Relaxed structures from a DFT study of Ru on Mo's site in free-standing monolayer 2H-MoSe2

They can include metastable forms and reference structures, such as a clean host or a free molecule. Learned potentials proposed many of the starting structures, and made any amorphous part.

A slab (Mo35RuSe72), relaxed in HSE06:
108
Lattice="19.6876 0 0 -9.8438 17.05 0 0 0 19" pbc="T T F"
Se 3.299 1.893 7.848
Se 9.844 1.896 7.849
Se 16.389 1.893 7.848
Se -1.635 4.738 7.833
Se 1.635 4.739 7.833
Se -3.28 7.577 7.85
Se 3.281 7.577 7.85
Se 6.563 7.581 7.849
Se 13.124 7.581 7.849
Se -4.919 10.417 7.85
Se -1.639 10.416 7.848
Se 1.639 10.416 7.848
Se 4.919 10.417 7.85
Se -6.551 13.257 7.847
Se -3.273 13.256 7.849
Se 0 13.257 7.849
Se 3.274 13.256 7.85
Se 6.551 13.257 7.847
Se -4.896 16.092 7.84
Se -1.634 16.101 7.848
Se 1.634 16.101 7.848
Se 4.897 16.092 7.84
Se 0 1.786 7.939
Se 6.57 1.896 7.85
Se 13.118 1.896 7.85
Se 4.922 4.742 7.852
Se 8.204 4.739 7.85
Se 11.484 4.739 7.85
Se 14.765 4.742 7.852
Se 0 7.574 7.854
Se 9.844 7.581 7.85
Se 8.203 10.423 7.851
Se 11.485 10.423 7.851
Se 9.844 13.267 7.852
Se -8.173 16.103 7.866
Se 8.175 16.104 7.867
Mo 3.339 0.005 9.5
Mo 9.844 0.001 9.5
Mo 16.348 0.006 9.5
Mo 4.932 2.847 9.5
Mo 8.207 2.844 9.5
Mo 11.481 2.844 9.5
Mo 14.755 2.847 9.5
Mo 1.682 2.876 9.5
Mo 18.005 2.875 9.5
Mo -3.274 5.684 9.5
Mo 0 5.673 9.5
Mo 3.274 5.685 9.5
Mo 6.564 5.688 9.5
Mo 9.844 5.687 9.5
Mo 13.124 5.688 9.5
Mo -4.921 8.525 9.5
Mo -1.642 8.525 9.5
Mo 1.642 8.525 9.5
Mo 4.922 8.525 9.5
Mo 8.203 8.529 9.5
Mo 11.484 8.529 9.5
Mo -6.558 11.366 9.5
Mo -3.277 11.363 9.5
Mo 0 11.364 9.5
Mo 3.278 11.363 9.5
Mo 6.558 11.366 9.5
Mo 9.844 11.372 9.5
Mo -8.185 14.202 9.5
Mo -4.911 14.205 9.5
Mo -1.636 14.207 9.5
Mo 1.636 14.207 9.5
Mo 4.911 14.206 9.5
Mo 8.185 14.202 9.5
Ru 9.846 16.878 9.5
Mo -3.271 17.046 9.5
Mo 3.271 17.046 9.5
Se 0 1.786 11.061
Se 6.57 1.896 11.15
Se 13.118 1.896 11.149
Se 4.922 4.742 11.148
Se 8.204 4.739 11.15
Se 11.484 4.739 11.15
Se 14.765 4.742 11.148
Se -3.28 7.577 11.15
Se 0 7.574 11.146
Se 9.844 7.581 11.15
Se 8.203 10.423 11.149
Se 11.485 10.423 11.149
Se 9.844 13.267 11.148
Se -8.173 16.102 11.134
Se 8.175 16.104 11.133
Se 3.299 1.893 11.152
Se 9.844 1.896 11.151
Se 16.389 1.893 11.152
Se -1.635 4.739 11.167
Se 1.635 4.739 11.167
Se 3.281 7.577 11.15
Se 6.563 7.581 11.15
Se 13.124 7.581 11.15
Se -4.919 10.417 11.15
Se -1.639 10.416 11.151
Se 1.639 10.416 11.151
Se 4.919 10.417 11.15
Se -6.551 13.257 11.153
Se -3.273 13.256 11.15
Se 0 13.257 11.151
Se 3.274 13.256 11.15
Se 6.551 13.257 11.153
Se -4.896 16.092 11.16
Se -1.634 16.101 11.151
Se 1.634 16.101 11.151
Se 4.897 16.093 11.16

A slab (Mo35RuSe72, charge -1, net moment 3 μB), relaxed in r2SCAN+rVV10:
108
Lattice="19.822 0 0 -9.911 17.1663 0 0 0 19" pbc="T T F"
Se 3.303 1.906 7.845
Se 6.606 1.903 7.845
Se 9.909 1.904 7.843
Se 13.211 1.903 7.844
Se 16.514 1.907 7.844
Se -1.651 4.785 7.831
Se 1.647 4.786 7.831
Se 4.952 4.769 7.845
Se 8.256 4.766 7.844
Se 11.562 4.766 7.844
Se 14.866 4.77 7.845
Se -3.304 7.632 7.842
Se -0.002 7.637 7.843
Se 3.301 7.632 7.842
Se 6.604 7.628 7.843
Se 9.909 7.629 7.844
Se 13.214 7.629 7.843
Se -4.953 10.487 7.842
Se -1.652 10.49 7.841
Se 1.648 10.49 7.841
Se 4.949 10.488 7.842
Se 8.254 10.488 7.845
Se 11.564 10.489 7.845
Se -6.592 13.343 7.831
Se -3.297 13.345 7.843
Se -0.002 13.347 7.841
Se 3.294 13.345 7.843
Se 6.588 13.343 7.831
Se 9.908 13.347 7.844
Se -4.942 16.199 7.831
Se -1.65 16.208 7.842
Se 1.647 16.208 7.842
Se 4.939 16.199 7.831
Se -0.002 1.903 7.883
Se -8.263 16.211 7.882
Se 8.259 16.212 7.882
Mo 3.359 0.001 9.5
Mo 16.459 0.002 9.5
Mo 1.681 2.908 9.5
Mo 4.957 2.861 9.5
Mo 8.258 2.857 9.5
Mo 11.559 2.858 9.499
Mo 14.86 2.862 9.5
Mo 18.135 2.907 9.5
Mo -3.299 5.729 9.5
Mo -0.002 5.732 9.5
Mo 3.295 5.729 9.5
Mo 6.604 5.722 9.5
Mo 9.909 5.72 9.5
Mo 13.213 5.723 9.5
Mo -4.955 8.583 9.5
Mo -1.654 8.588 9.5
Mo 1.65 8.588 9.5
Mo 4.951 8.583 9.5
Mo 8.254 8.581 9.5
Mo 11.563 8.581 9.5
Mo -6.598 11.443 9.5
Mo -3.3 11.439 9.5
Mo -0.002 11.443 9.5
Mo 3.297 11.439 9.5
Mo 6.595 11.444 9.5
Mo 9.909 11.437 9.5
Mo -4.947 14.298 9.5
Mo -1.648 14.301 9.5
Mo 1.645 14.301 9.5
Mo 4.943 14.298 9.5
Mo 8.232 14.252 9.5
Mo 11.586 14.251 9.5
Mo -3.301 17.155 9.5
Mo -0.002 17.162 9.499
Mo 3.297 17.155 9.499
Ru 9.909 17.163 9.501
Se -0.003 1.903 11.118
Se -8.262 16.211 11.118
Se 8.259 16.212 11.119
Se 3.303 1.906 11.155
Se 6.606 1.903 11.155
Se 9.909 1.904 11.156
Se 13.211 1.903 11.155
Se 16.513 1.907 11.155
Se -1.651 4.785 11.169
Se 1.647 4.786 11.169
Se 4.952 4.769 11.155
Se 8.256 4.766 11.155
Se 11.562 4.766 11.155
Se 14.866 4.77 11.155
Se -3.305 7.632 11.157
Se -0.002 7.637 11.156
Se 3.301 7.632 11.157
Se 6.604 7.628 11.156
Se 9.909 7.629 11.155
Se 13.214 7.629 11.156
Se -4.953 10.487 11.157
Se -1.652 10.49 11.158
Se 1.648 10.49 11.159
Se 4.949 10.487 11.157
Se 8.254 10.488 11.155
Se 11.564 10.488 11.155
Se -6.592 13.343 11.169
Se -3.297 13.345 11.156
Se -0.002 13.348 11.158
Se 3.293 13.345 11.156
Se 6.588 13.343 11.169
Se 9.908 13.347 11.156
Se -4.942 16.199 11.169
Se -1.65 16.208 11.157
Se 1.647 16.208 11.157
Se 4.939 16.199 11.168

A slab (Mo35RuSe72, charge -1, net moment 1 μB), relaxed in r2SCAN+rVV10:
108
Lattice="19.822 0 0 -9.911 17.1663 0 0 0 19" pbc="T T F"
Se 3.358 1.934 7.828
Se 6.632 1.904 7.846
Se 9.92 1.905 7.844
Se 13.217 1.901 7.842
Se 16.529 1.895 7.847
Se -1.633 4.747 7.837
Se 1.665 4.779 7.819
Se 4.97 4.785 7.847
Se 8.27 4.772 7.844
Se 11.572 4.769 7.845
Se 14.878 4.759 7.849
Se -3.297 7.618 7.844
Se 0.002 7.618 7.849
Se 3.306 7.631 7.84
Se 6.614 7.637 7.844
Se 9.919 7.636 7.845
Se 13.221 7.63 7.843
Se -4.953 10.488 7.845
Se -1.654 10.482 7.841
Se 1.643 10.481 7.841
Se 4.944 10.481 7.842
Se 8.26 10.497 7.842
Se 11.566 10.504 7.85
Se -0.009 13.341 7.841
Se 3.278 13.334 7.837
Se 6.571 13.327 7.842
Se -6.593 13.361 7.819
Se -3.306 13.351 7.849
Se -4.953 16.212 7.824
Se -1.652 16.206 7.841
Se 1.638 16.202 7.842
Se 4.918 16.193 7.845
Se 8.146 16.152 7.791
Se 0.053 1.829 7.928
Se 9.902 13.375 7.854
Se -8.357 16.3 7.96
Mo 3.392 0.069 9.5
Mo 14.872 2.845 9.5
Mo -1.646 2.861 9.5
Mo 1.772 2.918 9.5
Mo 4.99 2.875 9.5
Mo 8.277 2.864 9.5
Mo 11.572 2.858 9.5
Mo -3.284 5.71 9.5
Mo 0.012 5.703 9.5
Mo 3.299 5.734 9.5
Mo 6.622 5.734 9.5
Mo 9.921 5.726 9.5
Mo 13.224 5.722 9.5
Mo -4.949 8.577 9.5
Mo -1.651 8.577 9.5
Mo 1.654 8.579 9.5
Mo 4.954 8.582 9.5
Mo 8.265 8.591 9.5
Mo 11.571 8.589 9.5
Mo -3.301 11.437 9.5
Mo -0.007 11.435 9.5
Mo 3.29 11.434 9.5
Mo 6.593 11.431 9.5
Mo -6.595 11.46 9.5
Mo 9.905 11.455 9.5
Mo -8.215 14.268 9.5
Mo -4.962 14.313 9.5
Mo -1.65 14.302 9.5
Mo 1.638 14.293 9.5
Mo 4.919 14.279 9.5
Mo 8.202 14.298 9.5
Mo -3.299 17.15 9.5
Mo 6.573 17.139 9.5
Ru 9.615 17.08 9.5
Mo -0.003 17.16 9.5
Mo 3.282 17.159 9.5
Se -8.356 16.3 11.04
Se 0.053 1.829 11.072
Se 9.902 13.375 11.145
Se 3.358 1.934 11.172
Se 6.632 1.904 11.153
Se 9.92 1.905 11.156
Se 13.217 1.901 11.158
Se 16.529 1.895 11.153
Se -1.633 4.748 11.163
Se 1.665 4.779 11.181
Se 4.971 4.785 11.153
Se 8.27 4.772 11.156
Se 11.572 4.769 11.155
Se 14.878 4.759 11.151
Se -3.297 7.618 11.156
Se 0.002 7.618 11.151
Se 3.306 7.631 11.16
Se 6.614 7.637 11.156
Se 9.919 7.636 11.154
Se 13.221 7.63 11.156
Se -4.953 10.488 11.155
Se -1.654 10.482 11.159
Se 1.643 10.481 11.158
Se 4.944 10.481 11.158
Se 8.26 10.497 11.157
Se 11.566 10.504 11.15
Se -0.009 13.341 11.158
Se 3.278 13.334 11.162
Se 6.571 13.327 11.157
Se -6.593 13.361 11.181
Se -3.306 13.351 11.15
Se -4.952 16.212 11.176
Se -1.652 16.206 11.159
Se 1.638 16.202 11.158
Se 4.918 16.193 11.155
Se 8.146 16.152 11.209

A slab (Mo35RuSe72, charge -1, net moment 1 μB), relaxed in HSE06:
108
Lattice="19.6876 0 0 -9.8438 17.05 0 0 0 19" pbc="T T F"
Se 3.319 1.916 7.849
Se 13.124 1.894 7.849
Se -1.625 4.723 7.845
Se 1.65 4.768 7.82
Se 3.284 7.588 7.847
Se -1.641 10.415 7.848
Se 1.633 10.415 7.848
Se 4.911 10.415 7.849
Se 8.205 10.43 7.85
Se 3.256 13.249 7.845
Se 6.52 13.238 7.847
Se -6.536 13.263 7.819
Se -0.006 13.254 7.848
Se 8.084 16.046 7.803
Se -4.908 16.094 7.825
Se -1.638 16.099 7.848
Se 1.625 16.098 7.849
Se 0.046 1.824 7.934
Se 6.58 1.892 7.855
Se 9.85 1.897 7.851
Se 16.411 1.889 7.854
Se 8.21 4.743 7.852
Se 11.491 4.741 7.852
Se 14.775 4.733 7.856
Se 4.931 4.754 7.855
Se -3.275 7.571 7.851
Se 0.001 7.575 7.855
Se 6.569 7.588 7.85
Se 9.851 7.588 7.853
Se 13.13 7.582 7.85
Se -4.916 10.417 7.851
Se 11.489 10.437 7.857
Se -3.277 13.259 7.856
Se 9.831 13.292 7.866
Se 4.878 16.089 7.851
Se -8.309 16.184 7.972
Mo 3.376 0.034 9.5
Mo 9.84 -0.001 9.5
Mo -1.637 2.848 9.5
Mo 8.217 2.846 9.5
Mo 11.491 2.844 9.5
Mo 14.766 2.833 9.5
Mo 1.729 2.929 9.5
Mo 4.951 2.858 9.5
Mo -3.264 5.677 9.5
Mo 0.009 5.677 9.5
Mo 3.276 5.706 9.5
Mo 6.573 5.698 9.5
Mo 9.851 5.691 9.5
Mo 13.132 5.687 9.5
Mo -4.915 8.521 9.5
Mo -1.64 8.525 9.5
Mo 1.643 8.528 9.5
Mo 4.921 8.529 9.5
Mo 8.207 8.537 9.5
Mo 11.493 8.535 9.5
Mo -6.545 11.38 9.5
Mo -3.275 11.36 9.5
Mo -0.004 11.362 9.5
Mo 3.268 11.361 9.5
Mo 6.548 11.357 9.5
Mo 9.838 11.379 9.5
Mo -8.137 14.161 9.5
Mo -4.92 14.211 9.5
Mo -1.634 14.207 9.5
Mo 1.628 14.201 9.5
Mo 4.884 14.187 9.5
Mo 8.129 14.21 9.5
Mo -3.274 17.033 9.5
Mo 3.256 17.048 9.5
Mo 6.519 17.028 9.5
Ru 9.539 16.975 9.5
Se -8.308 16.184 11.029
Se 0.046 1.824 11.066
Se 6.58 1.892 11.146
Se 9.85 1.897 11.149
Se 16.412 1.889 11.146
Se 8.21 4.743 11.148
Se 11.491 4.741 11.148
Se 14.775 4.733 11.144
Se 4.931 4.754 11.145
Se -3.275 7.571 11.15
Se 0.001 7.575 11.145
Se 6.569 7.588 11.15
Se 9.85 7.589 11.147
Se 13.13 7.582 11.15
Se -4.916 10.417 11.149
Se 11.489 10.437 11.143
Se -3.277 13.259 11.144
Se 9.831 13.291 11.134
Se 4.878 16.089 11.149
Se 3.319 1.916 11.152
Se 13.124 1.894 11.151
Se -1.625 4.723 11.155
Se 1.65 4.768 11.18
Se 3.284 7.588 11.153
Se -1.641 10.415 11.153
Se 1.633 10.415 11.152
Se 4.911 10.415 11.151
Se 8.205 10.43 11.15
Se 3.256 13.248 11.156
Se 6.521 13.238 11.153
Se -6.536 13.263 11.182
Se -0.006 13.254 11.152
Se 8.084 16.046 11.197
Se -4.908 16.094 11.175
Se -1.638 16.099 11.153
Se 1.625 16.097 11.152

A slab (Mo35RuSe72, charge -1, net moment 3 μB), relaxed in HSE06:
108
Lattice="19.6876 0 0 -9.8438 17.05 0 0 0 19" pbc="T T F"
Se -1.639 4.756 7.838
Se 1.638 4.756 7.838
Se -3.281 7.583 7.849
Se 3.28 7.583 7.849
Se -4.917 10.417 7.849
Se -1.639 10.421 7.848
Se 1.638 10.421 7.848
Se 4.917 10.417 7.849
Se -6.545 13.253 7.839
Se 0 13.258 7.848
Se 6.544 13.253 7.838
Se -4.905 16.091 7.838
Se -1.636 16.099 7.849
Se 1.637 16.099 7.849
Se 4.906 16.091 7.838
Se 0 1.893 7.889
Se 3.285 1.896 7.852
Se 6.565 1.891 7.852
Se 9.844 1.893 7.85
Se 13.123 1.891 7.852
Se 16.403 1.896 7.854
Se 4.921 4.74 7.852
Se 8.202 4.735 7.852
Se 11.485 4.735 7.852
Se 14.767 4.739 7.852
Se 0 7.587 7.85
Se 6.561 7.578 7.85
Se 9.844 7.578 7.852
Se 13.126 7.578 7.85
Se 8.199 10.418 7.852
Se 11.488 10.418 7.852
Se -3.273 13.256 7.85
Se 3.273 13.256 7.851
Se 9.844 13.257 7.853
Se -8.202 16.102 7.887
Se 8.205 16.104 7.889
Ru 0.004 -0.001 9.501
Mo 3.341 0.004 9.5
Mo 16.347 0.002 9.5
Mo 4.928 2.845 9.5
Mo 8.205 2.84 9.5
Mo 11.483 2.84 9.5
Mo 14.76 2.845 9.5
Mo 1.674 2.89 9.5
Mo 18.015 2.892 9.5
Mo -3.276 5.694 9.5
Mo 0 5.695 9.5
Mo 3.276 5.694 9.5
Mo 6.562 5.686 9.5
Mo 9.844 5.683 9.5
Mo 13.125 5.686 9.5
Mo -4.92 8.526 9.5
Mo -1.641 8.531 9.5
Mo 1.641 8.531 9.5
Mo 4.919 8.526 9.5
Mo 8.201 8.524 9.5
Mo 11.486 8.524 9.5
Mo -6.551 11.365 9.5
Mo -3.276 11.363 9.5
Mo 0 11.367 9.5
Mo 3.276 11.363 9.5
Mo 6.55 11.365 9.5
Mo 9.843 11.36 9.5
Mo -4.911 14.202 9.5
Mo -1.635 14.205 9.5
Mo 1.635 14.205 9.5
Mo 4.911 14.202 9.5
Mo 8.177 14.155 9.5
Mo 11.509 14.156 9.5
Mo -3.274 17.04 9.5
Mo 0 17.047 9.5
Mo 3.275 17.04 9.5
Se 0 1.892 11.111
Se 3.285 1.896 11.147
Se 6.565 1.891 11.148
Se 9.844 1.893 11.149
Se 13.123 1.891 11.148
Se 16.403 1.896 11.147
Se 4.921 4.74 11.147
Se 8.202 4.735 11.148
Se 11.485 4.736 11.148
Se 14.767 4.74 11.148
Se 0 7.587 11.149
Se 6.561 7.578 11.149
Se 9.844 7.578 11.148
Se 13.126 7.578 11.149
Se 8.199 10.418 11.147
Se 11.488 10.418 11.148
Se -3.273 13.256 11.149
Se 3.273 13.256 11.149
Se 9.844 13.256 11.147
Se -8.203 16.103 11.112
Se 8.206 16.104 11.111
Se -1.639 4.756 11.162
Se 1.639 4.755 11.161
Se -3.281 7.583 11.15
Se 3.28 7.583 11.15
Se -4.917 10.417 11.151
Se -1.639 10.421 11.151
Se 1.638 10.42 11.151
Se 4.917 10.417 11.151
Se -6.545 13.253 11.161
Se 0 13.258 11.152
Se 6.544 13.253 11.162
Se -4.905 16.091 11.162
Se -1.636 16.099 11.151
Se 1.636 16.099 11.151
Se 4.906 16.091 11.162

A slab (Mo35RuSe72, charge -2, net moment 2 μB), relaxed in r2SCAN+rVV10:
108
Lattice="19.822 0 0 -9.911 17.1663 0 0 0 19" pbc="T T F"
Se 3.335 1.925 7.847
Se 6.622 1.903 7.85
Se 9.917 1.905 7.845
Se 13.219 1.903 7.844
Se -1.634 4.77 7.829
Se 1.654 4.787 7.814
Se 4.96 4.783 7.85
Se 8.264 4.771 7.845
Se 11.569 4.768 7.847
Se 14.878 4.763 7.848
Se -3.3 7.626 7.846
Se 0 7.629 7.849
Se 3.302 7.634 7.843
Se 6.609 7.635 7.845
Se 9.914 7.634 7.847
Se 13.218 7.631 7.847
Se -4.956 10.495 7.846
Se -1.655 10.488 7.841
Se 1.642 10.487 7.842
Se 4.942 10.483 7.841
Se 8.258 10.495 7.844
Se 11.564 10.502 7.848
Se -0.008 13.344 7.842
Se 3.278 13.336 7.839
Se 6.574 13.329 7.847
Se -6.597 13.366 7.829
Se -3.303 13.352 7.849
Se 8.149 16.148 7.787
Se -4.938 16.204 7.814
Se -1.648 16.208 7.843
Se 1.639 16.204 7.841
Se 4.92 16.194 7.847
Se 0.034 1.811 7.947
Se 16.529 1.893 7.852
Se 9.904 13.367 7.852
Se -8.325 16.29 7.947
Mo 3.415 0.033 9.5
Mo -1.665 2.9 9.5
Mo 1.737 2.94 9.5
Mo 4.978 2.874 9.5
Mo 8.272 2.865 9.5
Mo 11.569 2.859 9.5
Mo 14.871 2.854 9.5
Mo -3.288 5.718 9.5
Mo 0.016 5.717 9.5
Mo 3.286 5.736 9.5
Mo 6.618 5.731 9.5
Mo 9.914 5.723 9.5
Mo 13.224 5.72 9.5
Mo -4.951 8.585 9.5
Mo -1.652 8.588 9.5
Mo 1.653 8.588 9.5
Mo 4.951 8.586 9.5
Mo 8.26 8.589 9.5
Mo 11.566 8.592 9.5
Mo -3.299 11.441 9.5
Mo -0.009 11.439 9.5
Mo 3.29 11.436 9.5
Mo 6.589 11.428 9.5
Mo -6.603 11.459 9.5
Mo 9.907 11.451 9.5
Mo -8.232 14.274 9.5
Mo -4.951 14.321 9.5
Mo -1.647 14.303 9.5
Mo 1.638 14.297 9.5
Mo 4.917 14.283 9.5
Mo 8.214 14.299 9.5
Ru 9.643 17.01 9.5
Mo -3.3 17.143 9.5
Mo 6.58 17.13 9.5
Mo 0.001 17.161 9.5
Mo 3.281 17.157 9.5
Se 0.034 1.811 11.053
Se 6.622 1.903 11.15
Se 16.529 1.893 11.148
Se 4.96 4.783 11.15
Se 9.904 13.367 11.148
Se -8.325 16.29 11.054
Se 3.335 1.925 11.153
Se 9.917 1.905 11.154
Se 13.219 1.903 11.155
Se -1.634 4.77 11.171
Se 1.654 4.787 11.186
Se 8.264 4.771 11.155
Se 11.569 4.768 11.153
Se 14.878 4.763 11.151
Se -3.3 7.626 11.153
Se 0 7.629 11.151
Se 3.302 7.635 11.157
Se 6.609 7.635 11.154
Se 9.914 7.634 11.153
Se 13.218 7.631 11.152
Se -4.956 10.495 11.153
Se -1.655 10.488 11.159
Se 1.642 10.487 11.158
Se 4.942 10.483 11.158
Se 8.258 10.495 11.155
Se 11.564 10.502 11.151
Se -0.008 13.344 11.158
Se 3.278 13.336 11.161
Se 6.574 13.329 11.152
Se -6.597 13.366 11.17
Se -3.303 13.351 11.151
Se 8.148 16.148 11.213
Se -4.938 16.204 11.186
Se -1.648 16.208 11.157
Se 1.639 16.204 11.158
Se 4.92 16.194 11.152

A slab (Mo35RuSe72, charge -2), relaxed in r2SCAN+rVV10:
108
Lattice="19.822 0 0 -9.911 17.1663 0 0 0 19" pbc="T T F"
Se 3.328 1.934 7.84
Se 6.622 1.899 7.847
Se 9.923 1.9 7.846
Se 13.235 1.894 7.848
Se -1.636 4.784 7.841
Se 1.665 4.826 7.816
Se 4.964 4.779 7.848
Se 8.267 4.763 7.846
Se 11.577 4.76 7.847
Se 14.888 4.757 7.848
Se -3.298 7.636 7.842
Se -0.001 7.649 7.844
Se 3.305 7.646 7.84
Se 6.61 7.627 7.845
Se 9.919 7.624 7.846
Se 13.227 7.622 7.846
Se -4.956 10.497 7.844
Se -1.658 10.5 7.841
Se 1.642 10.497 7.841
Se 4.942 10.482 7.841
Se 8.254 10.477 7.849
Se 11.577 10.481 7.847
Se 3.287 13.342 7.845
Se 6.565 13.311 7.817
Se 9.9 13.315 7.84
Se -6.618 13.366 7.827
Se -0.01 13.352 7.841
Se -4.973 16.213 7.826
Se -1.657 16.21 7.844
Se 1.65 16.204 7.843
Se 4.951 16.191 7.841
Se 16.553 1.887 7.855
Se 0.058 1.978 7.853
Se -3.319 13.36 7.852
Se 8.232 16.128 7.856
Se -8.431 16.312 7.996
Mo 3.364 0.051 9.5
Ru 19.527 0.174 9.5
Mo 11.579 2.85 9.5
Mo 14.892 2.846 9.5
Mo -1.617 2.894 9.499
Mo 4.979 2.867 9.5
Mo 8.273 2.855 9.5
Mo 1.751 2.975 9.499
Mo -3.29 5.732 9.499
Mo 0.015 5.746 9.499
Mo 6.618 5.725 9.5
Mo 9.921 5.716 9.5
Mo 13.232 5.713 9.5
Mo 3.298 5.75 9.499
Mo -4.948 8.586 9.5
Mo -1.653 8.597 9.499
Mo 1.652 8.598 9.5
Mo 4.954 8.584 9.5
Mo 8.261 8.572 9.5
Mo 11.575 8.573 9.5
Mo -3.306 11.446 9.5
Mo -0.009 11.449 9.5
Mo 3.292 11.437 9.5
Mo 6.58 11.435 9.5
Mo 9.918 11.419 9.501
Mo -6.597 11.459 9.5
Mo 8.212 14.16 9.501
Mo 11.546 14.227 9.501
Mo -4.979 14.319 9.5
Mo -1.655 14.306 9.5
Mo 1.639 14.299 9.5
Mo 4.944 14.28 9.5
Mo -3.312 17.148 9.5
Mo 3.302 17.149 9.5
Mo 6.597 17.119 9.5
Mo 0.002 17.158 9.5
Se -8.431 16.312 11.005
Se 16.553 1.887 11.144
Se 0.058 1.978 11.146
Se -3.319 13.36 11.148
Se 8.232 16.128 11.144
Se 3.327 1.934 11.16
Se 6.622 1.9 11.153
Se 9.923 1.9 11.154
Se 13.236 1.894 11.152
Se -1.636 4.784 11.158
Se 1.664 4.826 11.183
Se 4.963 4.779 11.152
Se 8.267 4.763 11.154
Se 11.577 4.76 11.153
Se 14.888 4.757 11.152
Se -3.298 7.636 11.157
Se -0.001 7.649 11.155
Se 3.304 7.645 11.159
Se 6.61 7.627 11.156
Se 9.919 7.624 11.154
Se 13.227 7.622 11.154
Se -4.956 10.496 11.156
Se -1.658 10.499 11.158
Se 1.642 10.496 11.159
Se 4.942 10.481 11.16
Se 8.254 10.477 11.152
Se 11.577 10.48 11.154
Se 3.287 13.342 11.155
Se 6.564 13.311 11.184
Se 9.9 13.315 11.161
Se -6.618 13.366 11.174
Se -0.01 13.352 11.159
Se -4.973 16.213 11.175
Se -1.657 16.21 11.156
Se 1.65 16.204 11.158
Se 4.952 16.191 11.159

A slab (Mo35RuSe72, charge -2, net moment 4 μB), relaxed in r2SCAN+rVV10:
108
Lattice="19.822 0 0 -9.911 17.1663 0 0 0 19" pbc="T T F"
Se 6.604 1.902 7.847
Se 9.908 1.903 7.846
Se 13.211 1.902 7.847
Se -1.651 4.792 7.83
Se 1.644 4.792 7.831
Se 4.95 4.768 7.847
Se 8.255 4.766 7.846
Se 11.56 4.766 7.846
Se 14.866 4.768 7.847
Se -3.307 7.633 7.844
Se -0.003 7.64 7.845
Se 3.3 7.633 7.844
Se 6.603 7.628 7.846
Se 9.908 7.628 7.846
Se 13.213 7.628 7.846
Se -4.954 10.486 7.844
Se -1.652 10.49 7.842
Se 1.646 10.49 7.842
Se 4.947 10.486 7.844
Se 8.254 10.489 7.847
Se 11.562 10.489 7.847
Se -6.586 13.34 7.831
Se -3.296 13.343 7.845
Se -0.003 13.346 7.842
Se 3.29 13.343 7.845
Se 6.58 13.34 7.831
Se -4.939 16.194 7.831
Se -1.65 16.207 7.844
Se 1.644 16.207 7.844
Se 4.932 16.194 7.831
Se -0.003 1.904 7.885
Se 3.298 1.904 7.852
Se 16.517 1.904 7.852
Se 9.908 13.352 7.853
Se -8.263 16.211 7.885
Se 8.257 16.211 7.885
Mo -1.68 2.92 9.5
Mo 1.673 2.919 9.5
Mo 4.957 2.861 9.5
Mo 8.256 2.858 9.5
Mo 11.56 2.858 9.5
Mo 14.859 2.861 9.5
Mo -3.3 5.73 9.5
Mo -0.003 5.737 9.5
Mo 3.294 5.73 9.5
Mo 6.604 5.72 9.5
Mo 9.908 5.72 9.5
Mo 13.212 5.72 9.5
Mo -4.956 8.583 9.5
Mo -1.656 8.589 9.5
Mo 1.65 8.589 9.5
Mo 4.949 8.583 9.5
Mo 8.256 8.581 9.5
Mo 11.56 8.581 9.5
Mo -6.599 11.443 9.5
Mo -3.3 11.436 9.5
Mo -0.003 11.442 9.5
Mo 3.294 11.437 9.5
Mo 6.592 11.443 9.5
Mo 9.908 11.437 9.5
Mo -8.222 14.251 9.5
Mo -4.944 14.294 9.5
Mo -1.647 14.3 9.5
Mo 1.641 14.3 9.5
Mo 4.938 14.294 9.5
Mo 8.216 14.251 9.5
Mo -6.546 17.155 9.5
Mo -3.302 17.153 9.5
Mo -0.003 17.16 9.5
Mo 3.295 17.153 9.5
Mo 6.54 17.155 9.5
Ru 9.908 17.165 9.5
Se -0.003 1.904 11.115
Se 3.298 1.904 11.148
Se 16.517 1.904 11.147
Se 9.908 13.352 11.148
Se -8.263 16.211 11.115
Se 8.257 16.211 11.114
Se 6.604 1.902 11.153
Se 9.908 1.903 11.153
Se 13.211 1.902 11.153
Se -1.651 4.792 11.169
Se 1.644 4.792 11.169
Se 4.95 4.768 11.153
Se 8.255 4.766 11.154
Se 11.56 4.766 11.154
Se 14.866 4.768 11.153
Se -3.307 7.633 11.156
Se -0.003 7.64 11.155
Se 3.3 7.633 11.156
Se 6.603 7.628 11.153
Se 9.908 7.628 11.154
Se 13.213 7.628 11.153
Se -4.954 10.486 11.156
Se -1.652 10.49 11.158
Se 1.646 10.49 11.158
Se 4.947 10.486 11.156
Se 8.254 10.489 11.153
Se 11.562 10.489 11.153
Se -6.586 13.34 11.17
Se -3.296 13.343 11.155
Se -0.003 13.346 11.158
Se 3.29 13.343 11.155
Se 6.58 13.34 11.169
Se -4.939 16.194 11.169
Se -1.65 16.207 11.156
Se 1.644 16.207 11.156
Se 4.932 16.194 11.169
